Relaxed crystal structures

Hf2Pd (I4/mmm), relaxed in PBE:
{"group": "I4/mmm", "cell": {"a": 3.29, "c": 10.874}, "sites": [["Hf", "4e", 0, 0, 0.3417], ["Pd", "2a", 0, 0, 0]]}

HfPd (Pm-3m), relaxed in PBE:
{"group": "Pm-3m", "cell": {"a": 3.33}, "sites": [["Hf", "1a", 0, 0, 0], ["Pd", "1b", 0.5, 0.5, 0.5]]}

HfPd (Cmcm), relaxed in PBE:
{"group": "Cmcm", "cell": {"a": 3.322, "b": 10.335, "c": 4.391}, "sites": [["Hf", "4c", 0, 0.1428, 0.25], ["Pd", "4c", 0, 0.4112, 0.25]]}

Hf2Pd2In (P4/mbm), relaxed in PBE:
{"group": "P4/mbm", "cell": {"a": 7.548, "c": 3.399}, "sites": [["Hf", "4h", 0.1661, 0.6661, 0.5], ["Pd", "4g", 0.3702, 0.8702, 0], ["In", "2a", 0, 0, 0]]}

Hf2Pd (I4/mcm), relaxed in PBE:
{"group": "I4/mcm", "cell": {"a": 6.656, "c": 5.38}, "sites": [["Hf", "8h", 0.1579, 0.6579, 0], ["Pd", "4a", 0, 0, 0.25]]}

Hf6NiPd2 (I4/mcm), relaxed in PBE:
{"group": "I4/mcm", "cell": {"a": 6.592, "c": 15.94}, "sites": [["Hf", "8h", 0.158, 0.658, 0], ["Hf", "16l", 0.1602, 0.6602, 0.3295], ["Pd", "8f", 0, 0, 0.0856], ["Ni", "4a", 0, 0, 0.25]]}

HfZrPd (P4/mbm), relaxed in PBE:
{"group": "P4/mbm", "cell": {"a": 6.679, "c": 5.401}, "sites": [["Hf", "4g", 0.1596, 0.6596, 0], ["Zr", "4h", 0.6553, 0.1553, 0.5], ["Pd", "4e", 0, 0, 0.2493]]}

Hf2Rh (I4/mcm), relaxed in PBE:
{"group": "I4/mcm", "cell": {"a": 6.456, "c": 5.67}, "sites": [["Hf", "8h", 0.1696, 0.6696, 0], ["Rh", "4a", 0, 0, 0.25]]}

HfZrPd (Fmmm), relaxed in PBE:
{"group": "Fmmm", "cell": {"a": 10.037, "b": 8.921, "c": 5.402}, "sites": [["Hf", "8g", 0.1492, 0, 0], ["Zr", "8h", 0, 0.3377, 0], ["Pd", "8f", 0.25, 0.25, 0.25]]}

HfPd2 (I4/mmm), relaxed in PBE:
{"group": "I4/mmm", "cell": {"a": 3.433, "c": 8.772}, "sites": [["Hf", "2a", 0, 0, 0], ["Pd", "4e", 0, 0, 0.3389]]}
